Relaxed crystal structures

HfTi3P2 (I4mm), relaxed in r2SCAN:
{"group": "I4mm", "cell": {"a": 3.622, "c": 14.073}, "sites": [["Hf", "2a", 0, 0, 0], ["Ti", "2a", 0, 0, 0.3591], ["Ti", "4b", 0, 0.5, 0.183], ["P", "2a", 0, 0, 0.5485], ["P", "2a", 0, 0, 0.8141]]}

Ti4P3 (I-43d), relaxed in r2SCAN:
{"group": "I-43d", "cell": {"a": 7.412}, "sites": [["Ti", "16c", 0.0686, 0.0686, 0.0686], ["P", "12a", 0.375, 0, 0.25]]}

Ti5P3 (P63/mcm), relaxed in PBEsol:
{"group": "P6_3/mcm", "cell": {"a": 7.203, "c": 5.001}, "sites": [["Ti", "4d", "1/3", "2/3", 0], ["Ti", "6g", 0.2561, 0, 0.25], ["P", "6g", 0.6143, 0, 0.25]]}

HfTiP (Pnma), relaxed in r2SCAN:
{"group": "Pnma", "cell": {"a": 6.705, "b": 3.54, "c": 8.123}, "sites": [["Hf", "4c", 0.0379, 0.25, 0.168], ["Ti", "4c", 0.1346, 0.25, 0.5589], ["P", "4c", 0.2605, 0.25, 0.8596]]}

HfTi (Cmcm), relaxed in r2SCAN:
{"group": "Cmcm", "cell": {"a": 3.024, "b": 11.157, "c": 4.709}, "sites": [["Hf", "4c", 0, 0.1749, 0.25], ["Ti", "4c", 0, 0.4379, 0.25]]}

Ti7P4 (C2/m), relaxed in r2SCAN:
{"group": "C2/m", "cell": {"a": 14.6, "b": 3.398, "c": 13.604, "beta": 104.76}, "sites": [["Ti", "2a", 0, 0, 0], ["Ti", "2d", 0, 0.5, 0.5], ["Ti", "4i", 0.0036, 0, 0.6631], ["Ti", "4i", 0.179, 0, 0.5416], ["Ti", "4i", 0.1964, 0, 0.3075], ["Ti", "4i", 0.2054, 0, 0.7941], ["Ti", "4i", 0.3396, 0, 0.0317], ["Ti", "4i", 0.4293, 0, 0.8301], ["P", "4i", 0.0616, 0, 0.8498], ["P", "4i", 0.1782, 0, 0.1097], ["P", "4i", 0.3697, 0, 0.3426], ["P", "4i", 0.3728, 0, 0.6042]]}

Ti3P (Cmcm), relaxed in r2SCAN:
{"group": "Cmcm", "cell": {"a": 3.362, "b": 9.577, "c": 7.681}, "sites": [["Ti", "4c", 0, 0.0598, 0.25], ["Ti", "8f", 0, 0.3624, 0.0422], ["P", "4c", 0, 0.7671, 0.25]]}
